Relaxed surfaces of ZnBeSi2N4 (I-4)

Miller indices refer to the conventional cell with roughly a = 4.2 Å, c = 8.3 Å. A slab's termination, or an adsorbate's site, needn't be the most stable one. Unless it was free, the lattice is the bulk crystal's, which may come from another functional.

A (100) slab (4 Be, 16 N, 8 Si and 4 Zn atoms), relaxed in r2SCAN:
32
Lattice="4.2398 0 0 0 8.2563 0 0 0 22.2597" pbc="T T F"
N 1.515 3.599 7.28
N 2.636 4.719 7.274
Zn 0.327 7.901 7.832
Si 4.21 4.158 7.976
Si 1.935 6.183 7.996
Be 2.037 2.376 8.244
N 3.419 2.93 8.932
N 0.759 5.333 9.008
N 3.043 7.163 9.027
N 1.175 1.11 9.089
Si 2.154 0.003 10.041
Zn 2.088 4.169 10.016
Si 0.057 2.026 10.09
Be 4.158 6.228 10.107
N 3.145 1.082 10.989
N 1.181 7.178 11.045
N 0.939 3.05 11.215
N 3.214 5.21 11.27
Zn 0.032 0.04 12.243
Be 2.202 2.1 12.153
Si 4.205 4.131 12.219
Si 2.063 6.154 12.17
N 3.316 3.035 13.232
N 0.945 5.238 13.17
N 1.361 1.205 13.252
N 2.941 7.058 13.327
Be 0.083 6.504 14.016
Si 2.15 0.03 14.284
Si 0.185 2.055 14.264
Zn 1.793 3.772 14.428
N 3.723 0.59 14.986
N 0.605 7.727 14.98

A (100) slab with H added as an adsorbate (8 Be, 1 H, 32 N, 16 Si and 8 Zn atoms, net moment 1 μB), relaxed in r2SCAN with the first 36 atoms held:
65
Lattice="-8.4796 0 0 -4.2398 -8.2563 0 0 0 22.2597" pbc="T T F"
N -6.965 -4.657 6.03
N -2.725 -4.657 6.03
N -10.083 -3.538 6.024
N -5.843 -3.538 6.024
Zn -8.152 -0.356 6.582
Zn -3.912 -0.356 6.582
Si -8.509 -4.098 6.726
Si -4.269 -4.098 6.726
Si -6.545 -2.073 6.746
Si -2.305 -2.073 6.746
Be -10.683 -5.881 6.994
Be -6.443 -5.881 6.994
N -9.301 -5.326 7.682
N -5.061 -5.326 7.682
N -11.545 -7.146 7.839
N -7.305 -7.146 7.839
N -7.721 -2.923 7.758
N -3.481 -2.923 7.758
N -5.436 -1.093 7.777
N -1.196 -1.093 7.777
Si -10.565 -8.253 8.791
Si -6.325 -8.253 8.791
Si -8.422 -6.23 8.84
Si -4.183 -6.23 8.84
Zn -6.391 -4.088 8.766
Zn -2.151 -4.088 8.766
Be -8.562 -2.029 8.857
Be -4.322 -2.029 8.857
N -9.574 -7.174 9.739
N -5.334 -7.174 9.739
N -7.298 -1.078 9.795
N -3.059 -1.078 9.795
N -7.541 -5.206 9.965
N -3.301 -5.206 9.965
N -9.505 -3.046 10.02
N -5.265 -3.046 10.02
Zn -12.695 -8.224 10.939
Be -10.533 -6.146 10.891
Si -2.175 -2.111 10.893
Zn -8.452 -8.216 11.024
Be -6.327 -6.203 10.974
Si -8.502 -4.111 10.959
Si -4.289 -4.14 10.954
Si -6.376 -2.061 10.958
N -11.439 -7.064 11.938
N -7.512 -2.998 11.92
N -3.288 -3.043 11.874
N -9.405 -5.184 11.955
N -5.216 -5.235 11.968
N -1.238 -1.185 11.985
N -7.187 -7.142 12.173
N -5.498 -1.141 12.179
Be -8.404 -1.79 12.722
Be -4.073 -1.85 12.828
Si -4.051 -6.142 12.979
Si -10.546 -8.062 13.071
Si -8.431 -6.186 13.128
Zn -2.417 -4.468 13.142
Si -2.071 -0.124 13.077
Zn -6.747 -4.513 13.213
N -4.693 -7.726 13.715
N -7.941 -0.45 13.697
N -3.131 -1.122 13.942
N -9.47 -7.184 13.969
H -3.722 -0.566 14.561

A (100) slab (8 Be, 32 N, 16 Si and 8 Zn atoms), relaxed in r2SCAN with the first 36 atoms held:
64
Lattice="-8.4796 0 0 -4.2398 -8.2563 0 0 0 22.2597" pbc="T T F"
N -6.965 -4.657 6.03
N -2.725 -4.657 6.03
N -10.083 -3.538 6.024
N -5.843 -3.538 6.024
Zn -8.152 -0.356 6.582
Zn -3.912 -0.356 6.582
Si -8.509 -4.098 6.726
Si -4.269 -4.098 6.726
Si -6.545 -2.073 6.746
Si -2.305 -2.073 6.746
Be -10.683 -5.881 6.994
Be -6.443 -5.881 6.994
N -9.301 -5.326 7.682
N -5.061 -5.326 7.682
N -11.545 -7.146 7.839
N -7.305 -7.146 7.839
N -7.721 -2.923 7.758
N -3.481 -2.923 7.758
N -5.436 -1.093 7.777
N -1.196 -1.093 7.777
Si -10.565 -8.253 8.791
Si -6.325 -8.253 8.791
Si -8.422 -6.23 8.84
Si -4.183 -6.23 8.84
Zn -6.391 -4.088 8.766
Zn -2.151 -4.088 8.766
Be -8.562 -2.029 8.857
Be -4.322 -2.029 8.857
N -9.574 -7.174 9.739
N -5.334 -7.174 9.739
N -7.298 -1.078 9.795
N -3.059 -1.078 9.795
N -7.541 -5.206 9.965
N -3.301 -5.206 9.965
N -9.505 -3.046 10.02
N -5.265 -3.046 10.02
Be -10.517 -6.157 10.903
Be -6.277 -6.157 10.903
Si -6.417 -2.102 10.919
Si -2.177 -2.102 10.92
Zn -12.687 -8.216 10.994
Zn -8.448 -8.215 10.994
Si -8.514 -4.125 10.969
Si -4.274 -4.125 10.968
N -7.534 -3.018 11.92
N -3.294 -3.018 11.92
N -11.359 -7.051 12.002
N -7.118 -7.051 12.002
N -9.403 -5.222 11.982
N -5.163 -5.221 11.982
N -5.539 -1.197 12.077
N -1.298 -1.197 12.077
Be -8.396 -1.752 12.766
Be -4.157 -1.752 12.765
Si -10.57 -8.226 13.033
Si -6.33 -8.225 13.033
Si -8.294 -6.202 13.013
Si -4.054 -6.201 13.014
Zn -6.687 -4.483 13.177
Zn -2.448 -4.482 13.177
N -8.996 -7.667 13.734
N -4.756 -7.665 13.735
N -7.875 -0.528 13.73
N -3.635 -0.53 13.73

A (100) slab (8 Be, 32 N, 16 Si and 8 Zn atoms), relaxed in HSE06+D4 with the first 36 atoms held:
64
Lattice="-8.4796 0 0 -4.2398 -8.2563 0 0 0 22.2597" pbc="T T F"
N -6.965 -4.657 6.03
N -2.725 -4.657 6.03
N -10.083 -3.538 6.024
N -5.843 -3.538 6.024
Zn -8.152 -0.356 6.582
Zn -3.912 -0.356 6.582
Si -8.509 -4.098 6.726
Si -4.269 -4.098 6.726
Si -6.545 -2.073 6.746
Si -2.305 -2.073 6.746
Be -10.683 -5.881 6.994
Be -6.443 -5.881 6.994
N -9.301 -5.326 7.682
N -5.061 -5.326 7.682
N -11.545 -7.146 7.839
N -7.305 -7.146 7.839
N -7.721 -2.923 7.758
N -3.481 -2.923 7.758
N -5.436 -1.093 7.777
N -1.196 -1.093 7.777
Si -10.565 -8.253 8.791
Si -6.325 -8.253 8.791
Si -8.422 -6.23 8.84
Si -4.183 -6.23 8.84
Zn -6.391 -4.088 8.766
Zn -2.151 -4.088 8.766
Be -8.562 -2.029 8.857
Be -4.322 -2.029 8.857
N -9.574 -7.174 9.739
N -5.334 -7.174 9.739
N -7.298 -1.078 9.795
N -3.059 -1.078 9.795
N -7.541 -5.206 9.965
N -3.301 -5.206 9.965
N -9.505 -3.046 10.02
N -5.265 -3.046 10.02
Be -10.514 -6.154 10.881
Be -6.274 -6.154 10.881
Si -6.42 -2.106 10.905
Si -2.18 -2.106 10.905
Zn -12.69 -8.219 10.978
Zn -8.451 -8.219 10.978
Si -8.516 -4.126 10.955
Si -4.276 -4.126 10.955
N -7.538 -3.017 11.904
N -3.299 -3.017 11.904
N -11.352 -7.051 11.963
N -7.112 -7.051 11.963
N -9.407 -5.226 11.955
N -5.167 -5.226 11.955
N -5.54 -1.207 12.055
N -1.301 -1.207 12.055
Be -8.396 -1.749 12.729
Be -4.156 -1.749 12.729
Si -10.569 -8.224 12.989
Si -6.329 -8.224 12.989
Si -8.288 -6.205 12.97
Si -4.049 -6.205 12.97
Zn -6.681 -4.476 13.139
Zn -2.441 -4.476 13.139
N -8.984 -7.676 13.675
N -4.744 -7.676 13.675
N -7.884 -0.513 13.673
N -3.645 -0.513 13.673

A (100) slab with H added as an adsorbate (8 Be, 1 H, 32 N, 16 Si and 8 Zn atoms, net moment 1 μB), relaxed in HSE06+D4 with the first 36 atoms held:
65
Lattice="-8.4796 0 0 -4.2398 -8.2563 0 0 0 22.2597" pbc="T T F"
N -6.965 -4.657 6.03
N -2.725 -4.657 6.03
N -10.083 -3.538 6.024
N -5.843 -3.538 6.024
Zn -8.152 -0.356 6.582
Zn -3.912 -0.356 6.582
Si -8.509 -4.098 6.726
Si -4.269 -4.098 6.726
Si -6.545 -2.073 6.746
Si -2.305 -2.073 6.746
Be -10.683 -5.881 6.994
Be -6.443 -5.881 6.994
N -9.301 -5.326 7.682
N -5.061 -5.326 7.682
N -11.545 -7.146 7.839
N -7.305 -7.146 7.839
N -7.721 -2.923 7.758
N -3.481 -2.923 7.758
N -5.436 -1.093 7.777
N -1.196 -1.093 7.777
Si -10.565 -8.253 8.791
Si -6.325 -8.253 8.791
Si -8.422 -6.23 8.84
Si -4.183 -6.23 8.84
Zn -6.391 -4.088 8.766
Zn -2.151 -4.088 8.766
Be -8.562 -2.029 8.857
Be -4.322 -2.029 8.857
N -9.574 -7.174 9.739
N -5.334 -7.174 9.739
N -7.298 -1.078 9.795
N -3.059 -1.078 9.795
N -7.541 -5.206 9.965
N -3.301 -5.206 9.965
N -9.505 -3.046 10.02
N -5.265 -3.046 10.02
Zn -12.697 -8.227 10.92
Be -10.53 -6.143 10.871
Si -8.504 -4.111 10.945
Si -4.29 -4.141 10.942
Si -6.378 -2.063 10.942
Si -2.177 -2.116 10.879
Zn -8.453 -8.217 11.007
Be -6.324 -6.201 10.952
N -11.435 -7.066 11.899
N -9.411 -5.187 11.924
N -5.217 -5.24 11.942
N -7.515 -2.997 11.904
N -3.292 -3.042 11.859
N -1.237 -1.192 11.962
N -7.18 -7.139 12.134
N -5.5 -1.144 12.153
Be -8.404 -1.785 12.684
Be -4.076 -1.841 12.79
Si -4.041 -6.144 12.938
Si -10.543 -8.059 13.025
Si -2.071 -0.119 13.03
Si -8.425 -6.187 13.084
Zn -2.408 -4.464 13.111
Zn -6.738 -4.509 13.174
N -7.946 -0.44 13.646
N -4.685 -7.732 13.664
N -9.464 -7.187 13.918
N -3.146 -1.097 13.892
H -3.754 -0.518 14.473
